Relaxed surfaces of SmRhBi (Pnma)

Miller indices refer to the conventional cell with roughly a = 7.4 Å, b = 4.7 Å, c = 8.0 Å. A slab's termination, or an adsorbate's site, needn't be the most stable one. Unless it was free, the lattice is the bulk crystal's, which may come from another functional.

A (101) slab (8 Bi, 8 Rh and 8 Sm atoms), relaxed in RPBE:
24
Lattice="4.7767 0 0 0 11.0434 0 0 0 25.4334" pbc="T T F"
Bi 1.194 9.773 7.629
Bi 1.194 3.342 8.391
Rh 3.583 4.764 8.38
Sm 3.583 0.955 8.849
Sm 1.194 6.697 8.979
Rh 3.583 9.189 8.994
Rh 1.194 1.936 10.905
Sm 3.583 4.216 10.939
Sm 1.194 9.986 11.031
Bi 3.583 7.617 11.266
Rh 1.194 6.49 12.052
Bi 3.583 1.096 12.216
Bi 1.194 3.955 13.217
Rh 3.583 9.604 13.381
Bi 1.194 8.477 14.168
Sm 3.583 6.108 14.403
Sm 1.194 0.835 14.495
Rh 3.583 3.115 14.528
Rh 1.194 6.905 16.44
Sm 3.583 9.397 16.455
Sm 1.194 4.096 16.584
Bi 3.583 1.708 17.042
Rh 1.194 0.286 17.054
Bi 3.583 6.322 17.804

A (101) slab with O2H added as an adsorbate (16 Bi, 1 H, 2 O, 16 Rh and 16 Sm atoms), relaxed in RPBE with the first 24 atoms held:
51
Lattice="9.5533 0 0 0 11.0434 0 0 0 25.4334" pbc="T T F"
Bi 1.194 9.773 6.379
Bi 5.971 9.773 6.379
Bi 1.194 3.342 7.141
Bi 5.971 3.342 7.141
Rh 3.583 4.764 7.13
Rh 8.359 4.764 7.13
Sm 3.583 0.955 7.599
Sm 8.359 0.955 7.599
Sm 1.194 6.697 7.729
Sm 5.971 6.697 7.729
Rh 3.583 9.189 7.744
Rh 8.359 9.189 7.744
Rh 1.194 1.936 9.655
Rh 5.971 1.936 9.655
Sm 3.583 4.216 9.689
Sm 8.359 4.216 9.689
Sm 1.194 9.986 9.781
Sm 5.971 9.986 9.781
Bi 3.583 7.617 10.016
Bi 8.359 7.617 10.016
Rh 1.194 6.49 10.802
Rh 5.971 6.49 10.802
Bi 3.583 1.096 10.966
Bi 8.359 1.096 10.966
Bi 5.966 3.98 11.946
Bi 1.173 3.92 11.978
Rh 8.269 9.535 12.134
Rh 3.565 9.553 12.052
Sm 6.028 0.876 13.028
Sm 8.296 6.145 12.999
Bi 1.174 8.507 13.002
Sm 3.539 6.166 13.143
Rh 3.589 3.01 13.205
Sm 1.148 0.772 13.337
Bi 5.866 8.624 13.276
Rh 8.354 3.167 13.386
Rh 1.198 6.603 15.034
Sm 5.692 3.896 15.241
Rh 6.184 6.719 15.244
Sm 1.596 3.721 15.321
Rh 6.032 10.61 15.309
Bi 3.802 1.291 15.544
Sm 8.442 8.841 15.498
Bi 8.099 1.554 15.745
Rh 1.113 0.86 16.161
Bi 8.449 5.372 16.155
Sm 2.614 9.162 16.221
Bi 3.673 6.101 16.553
O 0.407 8.864 17.165
O 2.319 10.901 17.408
H 0.445 9.57 17.837

A (101) slab with O2H added as an adsorbate (16 Bi, 1 H, 2 O, 16 Rh and 16 Sm atoms), relaxed in RPBE with the first 24 atoms held:
51
Lattice="9.5533 0 0 0 11.0434 0 0 0 25.4334" pbc="T T F"
Bi 1.194 9.773 6.379
Bi 5.971 9.773 6.379
Bi 1.194 3.342 7.141
Bi 5.971 3.342 7.141
Rh 3.583 4.764 7.13
Rh 8.359 4.764 7.13
Sm 3.583 0.955 7.599
Sm 8.359 0.955 7.599
Sm 1.194 6.697 7.729
Sm 5.971 6.697 7.729
Rh 3.583 9.189 7.744
Rh 8.359 9.189 7.744
Rh 1.194 1.936 9.655
Rh 5.971 1.936 9.655
Sm 3.583 4.216 9.689
Sm 8.359 4.216 9.689
Sm 1.194 9.986 9.781
Sm 5.971 9.986 9.781
Bi 3.583 7.617 10.016
Bi 8.359 7.617 10.016
Rh 1.194 6.49 10.802
Rh 5.971 6.49 10.802
Bi 3.583 1.096 10.966
Bi 8.359 1.096 10.966
Bi 1.187 3.982 11.917
Bi 5.985 3.948 11.954
Rh 3.569 9.542 12.131
Rh 8.419 9.542 12.079
Bi 6.005 8.442 12.935
Sm 1.175 0.933 13.068
Sm 3.523 6.156 13.112
Sm 8.443 6.165 13.145
Rh 3.582 3.075 13.215
Sm 5.997 0.803 13.278
Rh 8.372 3.171 13.325
Bi 1.185 8.746 13.436
Rh 6.043 6.63 15.099
Sm 1.381 3.918 15.224
Rh 1.163 6.658 15.239
Sm 5.77 3.794 15.261
Rh 1.16 10.838 15.402
Sm 3.994 9.165 15.578
Bi 3.419 1.475 15.661
Bi 8.508 1.649 15.726
Rh 6.008 0.638 15.914
Sm 7.875 9.123 15.915
Bi 8.363 5.779 16.48
Bi 3.624 6.078 16.545
O 5.853 9.648 16.562
O 8.448 7.986 17.763
H 7.868 7.921 18.539

A (101) slab with O2H added as an adsorbate (16 Bi, 1 H, 2 O, 16 Rh and 16 Sm atoms), relaxed in RPBE with the first 24 atoms held:
51
Lattice="9.5533 0 0 0 11.0434 0 0 0 25.4334" pbc="T T F"
Bi 1.194 9.773 6.379
Bi 5.971 9.773 6.379
Bi 1.194 3.342 7.141
Bi 5.971 3.342 7.141
Rh 3.583 4.764 7.13
Rh 8.359 4.764 7.13
Sm 3.583 0.955 7.599
Sm 8.359 0.955 7.599
Sm 1.194 6.697 7.729
Sm 5.971 6.697 7.729
Rh 3.583 9.189 7.744
Rh 8.359 9.189 7.744
Rh 1.194 1.936 9.655
Rh 5.971 1.936 9.655
Sm 3.583 4.216 9.689
Sm 8.359 4.216 9.689
Sm 1.194 9.986 9.781
Sm 5.971 9.986 9.781
Bi 3.583 7.617 10.016
Bi 8.359 7.617 10.016
Rh 1.194 6.49 10.802
Rh 5.971 6.49 10.802
Bi 3.583 1.096 10.966
Bi 8.359 1.096 10.966
Bi 5.958 3.938 11.942
Bi 1.206 3.938 11.952
Rh 3.583 9.58 12.015
Rh 8.361 9.585 12.163
Bi 1.237 8.492 12.992
Bi 5.93 8.515 12.994
Sm 3.59 6.117 13.118
Sm 8.352 6.13 13.082
Sm 5.959 0.822 13.232
Sm 1.201 0.818 13.251
Rh 8.352 3.093 13.287
Rh 3.587 3.162 13.369
Rh 1.297 6.753 15.167
Rh 5.931 6.785 15.15
Sm 8.356 9.393 15.182
Sm 0.987 3.937 15.275
Sm 6.199 3.974 15.27
Sm 3.577 9.297 15.558
Rh 5.955 0.215 15.778
Rh 1.194 0.37 15.815
Bi 3.613 1.725 15.804
Bi 8.327 1.61 15.85
Bi 3.618 5.909 16.448
Bi 8.388 6.35 16.511
H 1.76 8.15 17.477
O 3.724 8.234 17.574
O 2.382 8.895 17.692

A (101) slab (16 Bi, 16 Rh and 16 Sm atoms), relaxed in RPBE with the first 24 atoms held:
48
Lattice="9.5533 0 0 0 11.0434 0 0 0 25.4334" pbc="T T F"
Bi 1.194 9.773 6.379
Bi 5.971 9.773 6.379
Bi 1.194 3.342 7.141
Bi 5.971 3.342 7.141
Rh 3.583 4.764 7.13
Rh 8.359 4.764 7.13
Sm 3.583 0.955 7.599
Sm 8.359 0.955 7.599
Sm 1.194 6.697 7.729
Sm 5.971 6.697 7.729
Rh 3.583 9.189 7.744
Rh 8.359 9.189 7.744
Rh 1.194 1.936 9.655
Rh 5.971 1.936 9.655
Sm 3.583 4.216 9.689
Sm 8.359 4.216 9.689
Sm 1.194 9.986 9.781
Sm 5.971 9.986 9.781
Bi 3.583 7.617 10.016
Bi 8.359 7.617 10.016
Rh 1.194 6.49 10.802
Rh 5.971 6.49 10.802
Bi 3.583 1.096 10.966
Bi 8.359 1.096 10.966
Bi 1.194 3.953 11.972
Bi 5.971 3.955 11.972
Rh 3.581 9.61 12.135
Rh 8.359 9.609 12.134
Bi 1.193 8.467 12.912
Bi 5.97 8.477 12.923
Sm 3.584 6.105 13.153
Sm 8.356 6.106 13.152
Sm 1.195 0.831 13.252
Sm 5.971 0.831 13.251
Rh 3.582 3.108 13.274
Rh 8.359 3.112 13.278
Rh 1.2 6.896 15.184
Rh 5.971 6.903 15.188
Sm 3.565 9.381 15.201
Sm 8.374 9.386 15.2
Sm 1.192 4.08 15.34
Sm 5.976 4.082 15.34
Rh 1.196 0.292 15.813
Rh 5.972 0.26 15.806
Bi 3.591 1.697 15.792
Bi 8.354 1.697 15.796
Bi 8.361 6.307 16.55
Bi 3.585 6.3 16.551
